Relaxed structures: Pm-3m SmRh(111) on P21 Te2O5(10-1)

2 cells of SmRh(111) on 1 of Te2O5(10-1), with [10-1] along [010]; the film is strained by −2.2% and −4.6% in the plane and +4.0% along its normal. The learned potential PET-MAD placed the film on the substrate, for up to three pairs of terminations. DFT then relaxed up to 6 Å on each side of the interface, with the rest of the substrate held and the rest of the film rigid, and the same atoms of each slab alone.

The interface (40 O, 12 Rh, 12 Sm and 16 Te atoms), relaxed in r2SCAN+rVV10:
80
Lattice="4.6808 0 0 0 8.3112 0 0 0 44.8" pbc="T T F"
O 3.76 1.357 6.622
O 3.308 6.88 7.134
Te 4.579 5.398 7.73
Te 4.166 0.156 7.876
O 0.825 7.078 8.176
O 1.592 4.603 8.38
O 0.818 1.357 8.702
O 3.154 0.047 9.482
O 3.939 5.278 9.578
O 2.861 2.749 9.674
Te 2.275 4.508 10.235
Te 1.852 1.221 10.315
O 0.983 8.001 10.957
O 0.742 2.595 11.174
O 3.051 1.174 11.866
O 3.36 4.062 12.018
Te 4.176 2.538 12.738
Te 0.009 7.54 12.709
O 0.438 0.985 13.336
O 1.652 6.898 13.33
O 0.71 3.644 13.706
O 3.051 2.309 14.284
O 2.779 4.969 14.653
O 3.993 7.367 14.659
Te 1.836 3.416 15.251
Te 2.35 6.725 15.28
O 0.985 1.897 15.901
O 0.724 4.744 16.149
O 3.064 3.344 16.768
O 3.325 6.191 17.016
Te 0.009 1.363 17.637
Te 4.176 4.672 17.667
O 1.652 0.721 18.259
O 0.438 3.119 18.264
O 0.71 5.778 18.634
O 3.051 4.443 19.212
O 3.993 1.189 19.587
O 2.779 7.102 19.582
Te 2.35 0.547 20.209
Te 1.836 5.549 20.179
O 0.932 4.016 20.823
O 0.714 6.908 21.065
O 3.072 5.452 21.678
O 3.256 0.008 22.016
Te 4.155 6.784 22.582
Te 0.376 3.479 22.681
O 2.006 2.922 23.183
O 0.592 5.335 23.162
O 0.64 7.926 23.669
O 3.089 6.339 24.164
Te 1.654 7.182 25.146
O 4.504 3.93 25.267
O 3.065 1.609 25.414
Te 2.732 3.413 25.764
Sm 0.401 5.008 27.173
Sm 3.052 0.642 27.374
O 3.897 6.826 27.611
O 0.731 0.928 27.724
Rh 2.86 3.6 28.423
Rh 0.704 7.59 29.026
Sm 0.562 2.243 29.498
Sm 2.886 6.227 29.587
Rh 2.83 0.794 30.741
Rh 0.514 4.98 30.747
Sm 2.838 3.555 31.732
Sm 0.473 7.745 31.763
Rh 0.471 2.223 32.715
Rh 2.805 6.335 32.772
Sm 2.807 0.809 33.875
Sm 0.466 4.965 33.875
Rh 2.806 3.58 34.84
Rh 0.466 7.736 34.84
Sm 0.467 2.192 35.801
Sm 2.808 6.347 35.801
Rh 2.808 0.797 36.833
Rh 0.467 4.953 36.833
Sm 2.808 3.567 37.974
Sm 0.468 7.723 37.974
Rh 0.469 2.119 38.407
Rh 2.809 6.275 38.407

The slab of P21 Te2O5(10-1) alone (40 O and 16 Te atoms), relaxed in r2SCAN+rVV10:
56
Lattice="4.6808 0 0 0 8.3112 0 0 0 33.6" pbc="T T F"
O 3.76 1.357 6.967
O 3.308 6.88 7.479
Te 4.579 5.398 8.076
Te 4.166 0.156 8.221
O 0.825 7.078 8.521
O 1.592 4.603 8.725
O 0.818 1.357 9.048
O 3.154 0.047 9.827
O 3.939 5.278 9.924
O 2.861 2.749 10.019
Te 2.275 4.508 10.58
Te 1.852 1.221 10.66
O 0.983 8.001 11.303
O 0.742 2.595 11.519
O 3.051 1.174 12.212
O 3.36 4.062 12.364
Te 4.176 2.538 13.084
Te 0.009 7.54 13.054
O 0.438 0.985 13.681
O 1.652 6.898 13.676
O 0.71 3.644 14.051
O 3.051 2.309 14.629
O 2.779 4.969 14.999
O 3.993 7.367 15.004
Te 1.836 3.416 15.596
Te 2.35 6.725 15.626
O 0.985 1.897 16.247
O 0.724 4.744 16.495
O 3.064 3.344 17.114
O 3.325 6.191 17.362
Te 0.009 1.363 17.983
Te 4.176 4.672 18.012
O 1.652 0.721 18.604
O 0.438 3.119 18.61
O 0.71 5.778 18.979
O 3.051 4.443 19.557
O 3.993 1.189 19.933
O 2.779 7.102 19.927
Te 1.836 5.549 20.525
Te 2.35 0.547 20.554
O 1.021 4.045 21.248
O 0.716 6.9 21.397
O 3.082 5.509 22.08
O 3.329 0.072 22.291
Te 4.195 6.864 22.936
Te 4.618 3.579 23.035
O 0.497 5.337 23.59
O 1.602 2.835 23.687
O 0.805 8.032 23.767
O 3.148 6.75 24.531
O 3.933 3.47 24.869
O 3.163 1.012 25.067
Te 1.829 7.942 25.362
Te 2.238 2.677 25.522
O 0.949 1.195 26.066
O 1.433 6.759 26.622

The strained slab of Pm-3m SmRh(111) alone (12 Rh and 12 Sm atoms), relaxed in r2SCAN+rVV10:
24
Lattice="4.6808 0 0 0 8.3112 0 0 0 24" pbc="T T F"
Sm 2.736 0.863 6.452
Sm 0.395 5.019 6.452
Rh 2.736 3.67 7.571
Rh 0.395 7.825 7.571
Sm 0.395 2.271 8.516
Sm 2.736 6.427 8.516
Rh 2.736 0.885 9.488
Rh 0.395 5.041 9.488
Sm 2.736 3.655 10.593
Sm 0.395 7.811 10.593
Rh 0.395 2.269 11.58
Rh 2.735 6.425 11.58
Sm 2.736 0.881 12.728
Sm 0.395 5.036 12.728
Rh 2.735 3.652 13.692
Rh 0.395 7.808 13.692
Sm 0.396 2.263 14.653
Sm 2.737 6.419 14.653
Rh 2.737 0.869 15.685
Rh 0.396 5.024 15.685
Sm 2.737 3.639 16.826
Sm 0.397 7.794 16.826
Rh 0.398 2.191 17.26
Rh 2.738 6.347 17.26

The interface (40 O, 12 Rh, 12 Sm and 16 Te atoms), relaxed in r2SCAN+rVV10:
80
Lattice="4.6808 0 0 0 8.3112 0 0 0 44.8" pbc="T T F"
O 3.76 1.357 6.736
O 3.308 6.88 7.248
Te 4.579 5.398 7.845
Te 4.166 0.156 7.99
O 0.825 7.078 8.291
O 1.592 4.603 8.494
O 0.818 1.357 8.817
O 3.154 0.047 9.596
O 3.939 5.278 9.693
O 2.861 2.749 9.789
Te 2.275 4.508 10.349
Te 1.852 1.221 10.429
O 0.983 8.001 11.072
O 0.742 2.595 11.289
O 3.051 1.174 11.981
O 3.36 4.062 12.133
Te 0.009 7.54 12.823
Te 4.176 2.538 12.853
O 1.652 6.898 13.445
O 0.438 0.985 13.45
O 0.71 3.644 13.82
O 3.051 2.309 14.398
O 2.779 4.969 14.768
O 3.993 7.367 14.773
Te 1.836 3.416 15.365
Te 2.35 6.725 15.395
O 0.985 1.897 16.016
O 0.724 4.744 16.264
O 3.064 3.344 16.883
O 3.325 6.191 17.131
Te 0.009 1.363 17.752
Te 4.176 4.672 17.782
O 1.652 0.721 18.373
O 0.438 3.119 18.379
O 0.71 5.778 18.749
O 3.051 4.443 19.327
O 3.993 1.189 19.702
O 2.779 7.102 19.697
Te 2.35 0.547 20.323
Te 1.836 5.549 20.294
O 1.103 3.911 21.082
O 0.625 6.803 21.089
O 3.019 5.567 21.852
O 3.38 0.153 22.014
Te 4.532 3.632 22.605
Te 4.221 6.941 22.726
O 0.389 5.276 23.372
O 0.982 7.927 23.368
O 0.675 2.768 24.009
O 3.26 6.903 24.291
Te 1.783 0.473 25.027
O 4.601 0.57 25.608
O 3.399 4.631 26.055
O 1.886 7.371 26.311
Sm 4.4 2.638 26.378
Sm 4.233 6.736 26.388
O 2.062 1.905 26.601
Te 2.123 4.634 27.647
Rh 1.334 2.148 28.725
Rh 3.708 3.486 29.311
Rh 3.282 6.256 29.255
Rh 0.896 7.744 29.531
Sm 3.252 0.828 30.099
Sm 0.924 5.028 30.544
Rh 0.815 2.212 31.383
Rh 3.216 6.356 31.869
Sm 0.872 7.861 32.446
Sm 3.202 3.51 32.465
Rh 3.213 0.847 33.694
Rh 0.873 5.002 33.694
Sm 0.874 2.231 34.635
Sm 3.214 6.387 34.635
Rh 3.213 3.615 35.704
Rh 0.872 7.771 35.704
Sm 3.214 0.839 36.639
Sm 0.873 4.995 36.639
Rh 0.871 2.226 37.545
Rh 3.211 6.382 37.545
Sm 3.21 3.581 38.623
Sm 0.87 7.737 38.623

The strained slab of Pm-3m SmRh(111) alone (12 Rh and 12 Sm atoms), relaxed in r2SCAN+rVV10:
24
Lattice="4.6808 0 0 0 8.3112 0 0 0 25.6" pbc="T T F"
Sm 3.005 3.154 7.054
Sm 0.664 7.312 7.055
Rh 0.663 1.805 8.363
Rh 3.005 5.962 8.363
Rh 3.001 3.176 9.61
Rh 0.666 7.331 9.61
Sm 3.006 0.453 9.778
Sm 0.662 4.608 9.777
Rh 0.663 1.825 11.235
Rh 3.003 5.981 11.235
Sm 3.002 3.235 12.276
Sm 0.662 7.391 12.277
Rh 3.001 0.464 13.38
Rh 0.661 4.619 13.38
Sm 0.662 1.848 14.321
Sm 3.003 6.004 14.321
Rh 3.001 3.232 15.39
Rh 0.661 7.388 15.39
Sm 3.002 0.456 16.325
Sm 0.662 4.612 16.325
Rh 0.659 1.843 17.231
Rh 3 5.999 17.231
Sm 2.999 3.198 18.309
Sm 0.658 7.354 18.309
